Relaxed crystal structures

AlRhZrO5 (P63mc), relaxed in r2SCAN:
{"group": "P6_3mc", "cell": {"a": 3.253, "c": 18.492}, "sites": [["Al", "2a", 0, 0, 0], ["Rh", "2b", "1/3", "2/3", 0.1502], ["Zr", "2b", "1/3", "2/3", 0.8304], ["O", "2a", 0, 0, 0.1], ["O", "2a", 0, 0, 0.3946], ["O", "2b", "1/3", "2/3", 0.2947], ["O", "2b", "1/3", "2/3", 0.4973], ["O", "2b", "1/3", "2/3", 0.7009]]}

AlRhZrO5 (Pbam), relaxed in r2SCAN:
{"group": "Pbam", "cell": {"a": 6.922, "b": 8.291, "c": 5.762}, "sites": [["Zr", "4g", 0.1357, 0.1728, 0], ["Rh", "4f", 0, 0.5, 0.2508], ["Al", "4h", 0.3948, 0.3513, 0.5], ["O", "4e", 0, 0, 0.276], ["O", "4g", 0.1804, 0.4243, 0], ["O", "4h", 0.1514, 0.3997, 0.5], ["O", "8i", 0.3731, 0.2171, 0.236]]}

AlRhZrO5 (P-1), relaxed in r2SCAN:
{"group": "P-1", "cell": {"a": 7.525, "b": 8.528, "c": 6.184, "alpha": 92.21, "beta": 100.86, "gamma": 106.16}, "sites": [["Rh", "2i", 0.3142, 0.7016, 0.4558], ["Rh", "2i", 0.3008, 0.7007, 0.9521], ["Zr", "2i", 0.1277, 0.3873, 0.6432], ["Zr", "2i", 0.1359, 0.929, 0.1729], ["Al", "2i", 0.3115, 0.0609, 0.719], ["Al", "2i", 0.3062, 0.3424, 0.1803], ["O", "2i", 0.1118, 0.1566, 0.1167], ["O", "2i", 0.1102, 0.6734, 0.1757], ["O", "2i", 0.2919, 0.4579, 0.9514], ["O", "2i", 0.2967, 0.9397, 0.9417], ["O", "2i", 0.1147, 0.1449, 0.6735], ["O", "2i", 0.1112, 0.6349, 0.6418], ["O", "2i", 0.2939, 0.4526, 0.4211], ["O", "2i", 0.2985, 0.9404, 0.4768], ["O", "2i", 0.5079, 0.2704, 0.2419], ["O", "2i", 0.5098, 0.2364, 0.76]]}

AlRhZrO5 (P21/c), relaxed in r2SCAN:
{"group": "P2_1/c", "cell": {"a": 12.351, "b": 5.092, "c": 5.324, "beta": 96.41}, "sites": [["Rh", "4e", 0.0927, -0.0008, 0.7004], ["Al", "4e", 0.2036, -0.0103, 0.2968], ["Zr", "4e", 0.4059, 0.4631, 0.2128], ["O", "4e", 0.0623, 0.8591, 0.3417], ["O", "4e", 0.1525, 0.3074, 0.5195], ["O", "4e", 0.2449, 0.8357, 0.6533], ["O", "4e", 0.3357, 0.3609, 0.8375], ["O", "4e", 0.4764, 0.7405, 0.4768]]}

AlRhZrO5 (P21/c), relaxed in r2SCAN:
{"group": "P2_1/c", "cell": {"a": 24.805, "b": 5.075, "c": 5.33, "beta": 96.76}, "sites": [["Rh", "4e", 0.0469, -0.0055, 0.7], ["Al", "4e", 0.1037, 0.0033, 0.3026], ["Rh", "4e", 0.192, 0.5045, 0.2127], ["Al", "4e", 0.2472, 0.4863, 0.8157], ["Zr", "4e", 0.3482, 0.9617, 0.7347], ["Zr", "4e", 0.4425, 0.0383, 0.3051], ["O", "4e", 0.0311, 0.8639, 0.3386], ["O", "4e", 0.0798, 0.3, 0.5176], ["O", "4e", 0.1181, 0.8237, 0.6479], ["O", "4e", 0.1752, 0.3681, 0.8529], ["O", "4e", 0.2227, 0.8082, 0.0354], ["O", "4e", 0.2678, 0.3341, 0.1703], ["O", "4e", 0.3131, 0.863, 0.3578], ["O", "4e", 0.3848, 0.2356, 1.0019], ["O", "4e", 0.4068, 0.7488, 0.0504], ["O", "4e", 0.4864, 0.1802, 0.6485]]}

AlRhZrO5 (Pbca), relaxed in r2SCAN:
{"group": "Pbca", "cell": {"a": 24.392, "b": 5.105, "c": 5.27}, "sites": [["Rh", "8c", 0.2063, -0.0005, 0.1823], ["Al", "8c", 0.1489, 0.0146, 0.6224], ["Zr", "8c", 0.0475, 0.5376, 0.7628], ["O", "8c", 0.2211, 0.1363, 0.5469], ["O", "8c", 0.1742, 0.6922, 0.3834], ["O", "8c", 0.1296, 0.1621, 0.2887], ["O", "8c", 0.0823, 0.6355, 0.1234], ["O", "8c", 0.0118, 0.2597, 0.5166]]}

AlRhZrO5 (Pca21), relaxed in r2SCAN:
{"group": "Pca2_1", "cell": {"a": 6.041, "b": 22.287, "c": 5.351}, "sites": [["Al", "4a", 0.1247, 0.0005, 0], ["Al", "4a", 0.11, 0.2603, 0.6648], ["Rh", "4a", 0.1216, 0.1336, 0.3303], ["Rh", "4a", 0.629, 0.1338, 0.3359], ["Zr", "4a", 0.5885, 0.3386, 0.6562], ["Zr", "4a", 0.0813, 0.4466, 0.6628], ["O", "4a", 0.1253, -0.0005, 0.3301], ["O", "4a", 0.1261, 0.0868, 0.007], ["O", "4a", 0.6232, 0.0867, -0.0017], ["O", "4a", 0.1216, 0.1825, 0.6645], ["O", "4a", 0.6252, 0.1789, 0.6628], ["O", "4a", 0.154, 0.2864, 0.3482], ["O", "4a", 0.6207, 0.295, 0.313], ["O", "4a", 0.1316, 0.3989, -0.0021], ["O", "4a", 0.6366, 0.3882, -0.013], ["O", "4a", 0.1373, 0.4951, 0.3318]]}

AlRhZrO5 (Pc), relaxed in r2SCAN:
{"group": "Pc", "cell": {"a": 24.541, "b": 5.08, "c": 5.305, "beta": 92.13}, "sites": [["Rh", "2a", 0.044, 0.7455, 0.693], ["Rh", "2a", 0.1901, 0.254, 0.1396], ["Rh", "2a", 0.81, 0.7541, 0.0743], ["Rh", "2a", 0.9561, 0.2455, 0.6779], ["Al", "2a", 0.1019, 0.7499, 0.2661], ["Al", "2a", 0.2458, 0.2366, 0.7223], ["Al", "2a", 0.7543, 0.7366, 0.6378], ["Al", "2a", 0.8982, 0.2499, 0.2311], ["Zr", "2a", 0.3473, 0.7117, 0.6041], ["Zr", "2a", 0.442, 0.7884, 0.1388], ["Zr", "2a", 0.5579, 0.7117, 0.4772], ["Zr", "2a", 0.6527, 0.2124, 0.4829], ["O", "2a", 0.0287, 0.6179, 0.3257], ["O", "2a", 0.0783, 0.0512, 0.4933], ["O", "2a", 0.1154, 0.5756, 0.595], ["O", "2a", 0.1736, 0.1184, 0.7855], ["O", "2a", 0.2211, 0.5576, 0.951], ["O", "2a", 0.2664, 0.0851, 0.0711], ["O", "2a", 0.3121, 0.6142, 0.2387], ["O", "2a", 0.3841, 0.9859, 0.8585], ["O", "2a", 0.406, 0.4999, 0.8958], ["O", "2a", 0.4858, 0.924, 0.4711], ["O", "2a", 0.5137, 0.5741, 0.1527], ["O", "2a", 0.5933, -0.0086, 0.7428], ["O", "2a", 0.6166, 0.4875, 0.7341], ["O", "2a", 0.6881, 0.1134, 0.1313], ["O", "2a", 0.7336, 0.5854, 0.98], ["O", "2a", 0.7791, 0.0577, 0.8751], ["O", "2a", 0.8265, 0.6184, 0.7259], ["O", "2a", 0.8847, 0.0756, 0.5554], ["O", "2a", 0.9217, 0.5512, 0.4664], ["O", "2a", 0.9714, 0.1179, 0.3158]]}

AlRhZrO5 (Cc), relaxed in r2SCAN:
{"group": "Cc", "cell": {"a": 10.394, "b": 5.071, "c": 7.131, "beta": 112.31}, "sites": [["Rh", "4a", 0, 0.0029, 0], ["Zr", "4a", 0.1404, 0.4953, 0.2168], ["Al", "4a", 0.8742, 0.4998, 0.2693], ["O", "4a", 0.9924, 0.7941, 0.2507], ["O", "4a", 0.0749, 0.3371, 0.4309], ["O", "4a", 0.9137, 0.3589, 0.0391], ["O", "4a", 0.2015, 0.8527, 0.6495], ["O", "4a", 0.8206, 0.8215, 0.8346]]}

AlRhZrO5 (Pc), relaxed in r2SCAN:
{"group": "Pc", "cell": {"a": 24.917, "b": 5.071, "c": 5.309, "beta": 96.98}, "sites": [["Rh", "2a", 0.0469, 0.7502, 0.7], ["Rh", "2a", 0.1917, 0.2545, 0.2208], ["Rh", "2a", 0.9018, 0.2511, 0.1786], ["Rh", "2a", 0.7571, 0.7428, 0.6664], ["Al", "2a", 0.1042, 0.7503, 0.3083], ["Al", "2a", 0.2473, 0.2359, 0.8256], ["Al", "2a", 0.9588, 0.2489, 0.7874], ["Al", "2a", 0.8137, 0.7506, 0.2701], ["Zr", "2a", 0.3485, 0.711, 0.7452], ["Zr", "2a", 0.4425, 0.7883, 0.3172], ["Zr", "2a", 0.5572, 0.7125, 0.7081], ["Zr", "2a", 0.6513, 0.7864, 0.2803], ["O", "2a", 0.0299, 0.6224, 0.3373], ["O", "2a", 0.0804, 0.0502, 0.5215], ["O", "2a", 0.1176, 0.5731, 0.6535], ["O", "2a", 0.1749, 0.1187, 0.8596], ["O", "2a", 0.2223, 0.5584, 0.0445], ["O", "2a", 0.2667, 0.0852, 0.1797], ["O", "2a", 0.8847, 0.1216, 0.8169], ["O", "2a", 0.9354, 0.5501, 0.0003], ["O", "2a", 0.9725, 0.0726, 0.1332], ["O", "2a", 0.735, 0.6171, 0.3036], ["O", "2a", 0.7901, 0.0487, 0.4855], ["O", "2a", 0.8273, 0.5682, 0.6065], ["O", "2a", 0.3126, 0.6128, 0.3675], ["O", "2a", 0.3841, 0.9866, 0.0135], ["O", "2a", 0.406, 0.5007, 0.0589], ["O", "2a", 0.4849, 0.923, 0.6665], ["O", "2a", 0.5132, 0.5747, 0.3594], ["O", "2a", 0.5917, 0.0008, 0.9656], ["O", "2a", 0.6142, 0.5149, 1.0101], ["O", "2a", 0.6838, 0.8875, 0.6592]]}

AlRhZrO5 (Cc), relaxed in r2SCAN:
{"group": "Cc", "cell": {"a": 61.502, "b": 5.051, "c": 5.316, "beta": 91.4}, "sites": [["Rh", "4a", -0.0175, 0.2456, 0.677], ["Rh", "4a", -0.0758, 0.753, 0.082], ["Rh", "4a", 0.0177, 0.7455, 0.6858], ["Rh", "4a", 0.0762, 0.2498, 0.1229], ["Rh", "4a", 0.1345, 0.754, 0.5784], ["Al", "4a", -0.0405, 0.25, 0.2345], ["Al", "4a", -0.098, 0.7405, 0.6503], ["Al", "4a", 0.0408, 0.7487, 0.256], ["Al", "4a", 0.0992, 0.2508, 0.7061], ["Al", "4a", 0.1568, 0.7375, 0.1587], ["Zr", "4a", -0.1383, 0.219, 0.5063], ["Zr", "4a", -0.1773, 0.7281, 0.5145], ["Zr", "4a", 0.1974, 0.2136, 0.0338], ["Zr", "4a", 0.2358, 0.2822, 0.5623], ["Zr", "4a", 0.281, 0.2276, 0.925], ["O", "4a", -0.0114, 0.1185, 0.3144], ["O", "4a", -0.0313, 0.552, 0.4672], ["O", "4a", -0.0461, 0.0757, 0.5586], ["O", "4a", -0.0692, 0.6191, 0.7331], ["O", "4a", -0.0882, 0.057, 0.8837], ["O", "4a", -0.1064, 0.5824, 0.9926], ["O", "4a", -0.1246, 0.1125, 0.15], ["O", "4a", -0.1542, 0.491, 0.7446], ["O", "4a", -0.1618, 0.9931, 0.7894], ["O", "4a", 0.0114, 0.6185, 0.3202], ["O", "4a", 0.0314, 0.0519, 0.4841], ["O", "4a", 0.0461, 0.5751, 0.5836], ["O", "4a", 0.0694, 0.1226, 0.769], ["O", "4a", 0.0897, 0.5507, 0.9293], ["O", "4a", 0.1048, 0.0733, 0.0457], ["O", "4a", 0.1277, 0.619, 0.2253], ["O", "4a", 0.1469, 0.0581, 0.3876], ["O", "4a", 0.1648, 0.584, 0.5031], ["O", "4a", 0.1832, 0.1131, 0.6714], ["O", "4a", 0.2125, 0.4865, 0.2822], ["O", "4a", 0.2207, -0.005, 0.3281], ["O", "4a", 0.2541, 0.4626, 0.8611], ["O", "4a", 0.2627, 0.0397, 0.6168], ["O", "4a", 0.2962, 0.5522, 0.1079], ["O", "4a", 0.3035, 1.0376, 0.2376]]}

AlRhZrO5 (P21/c), relaxed in r2SCAN:
{"group": "P2_1/c", "cell": {"a": 24.463, "b": 5.093, "c": 5.286, "beta": 93.38}, "sites": [["Al", "4e", 0.0423, 0.007, 0.3317], ["Al", "4e", 0.2453, 0.5147, 0.3881], ["Rh", "4e", 0.1009, 0.0017, 0.7872], ["Rh", "4e", 0.1882, 0.0002, 0.3122], ["Zr", "4e", 0.3468, 0.0385, 0.2758], ["Zr", "4e", 0.4419, 0.5382, 0.3209], ["O", "4e", 0.0265, 0.1622, 0.6579], ["O", "4e", 0.0674, 0.6937, 0.5757], ["O", "4e", 0.1155, 0.1337, 0.4255], ["O", "4e", 0.1734, 0.6363, 0.4445], ["O", "4e", 0.2201, 0.1916, 0.6199], ["O", "4e", 0.2648, 0.6623, 0.7267], ["O", "4e", 0.312, 0.1344, 0.9056], ["O", "4e", 0.3837, 0.7352, 0.0347], ["O", "4e", 0.4059, 0.25, 0.0739], ["O", "4e", 0.4852, 0.6685, 0.6626]]}

AlRhZrO5 (Pc), relaxed in r2SCAN:
{"group": "Pc", "cell": {"a": 24.351, "b": 4.99, "c": 5.323, "beta": 92.93}, "sites": [["Al", "2a", 0, 0.2387, 0], ["Al", "2a", 0.146, 0.25, 0.9718], ["Al", "2a", 0.2947, 0.2502, 0.944], ["Al", "2a", 0.4434, 0.25, 0.9158], ["Rh", "2a", 0.0869, 0.2498, 0.3796], ["Rh", "2a", 0.2356, 0.2498, 0.3524], ["Rh", "2a", 0.3841, 0.2491, 0.3244], ["Rh", "2a", 0.5322, 0.2439, 0.2968], ["Zr", "2a", 0.6128, 0.2799, 0.9038], ["Zr", "2a", 0.7173, 0.2702, 0.366], ["Zr", "2a", 0.8205, 0.273, 0.9542], ["Zr", "2a", 0.9242, 0.2746, 0.4202], ["O", "2a", 0.0078, 0.082, 0.3363], ["O", "2a", 0.0705, 0.3747, 0.023], ["O", "2a", 0.1213, 0.0527, 0.6905], ["O", "2a", 0.1592, 0.4251, 0.3116], ["O", "2a", 0.2179, 0.1231, 0.9966], ["O", "2a", 0.2701, 0.4478, 0.6628], ["O", "2a", 0.3078, 0.0738, 0.2824], ["O", "2a", 0.3667, 0.3771, 0.9687], ["O", "2a", 0.4179, 0.0546, 0.6359], ["O", "2a", 0.4568, 0.4214, 0.2542], ["O", "2a", 0.5139, 0.1163, 0.9474], ["O", "2a", 0.562, 0.4404, 0.6118], ["O", "2a", 0.6122, 0.1007, 0.2659], ["O", "2a", 0.6652, 0.4491, 0.6356], ["O", "2a", 0.7122, 0.0985, 1.0103], ["O", "2a", 0.7688, 0.4493, 0.6588], ["O", "2a", 0.8153, 0.0971, 0.3079], ["O", "2a", 0.8721, 0.4506, 0.6881], ["O", "2a", 0.9191, 0.1136, 0.044], ["O", "2a", 0.9757, 0.449, 0.714]]}
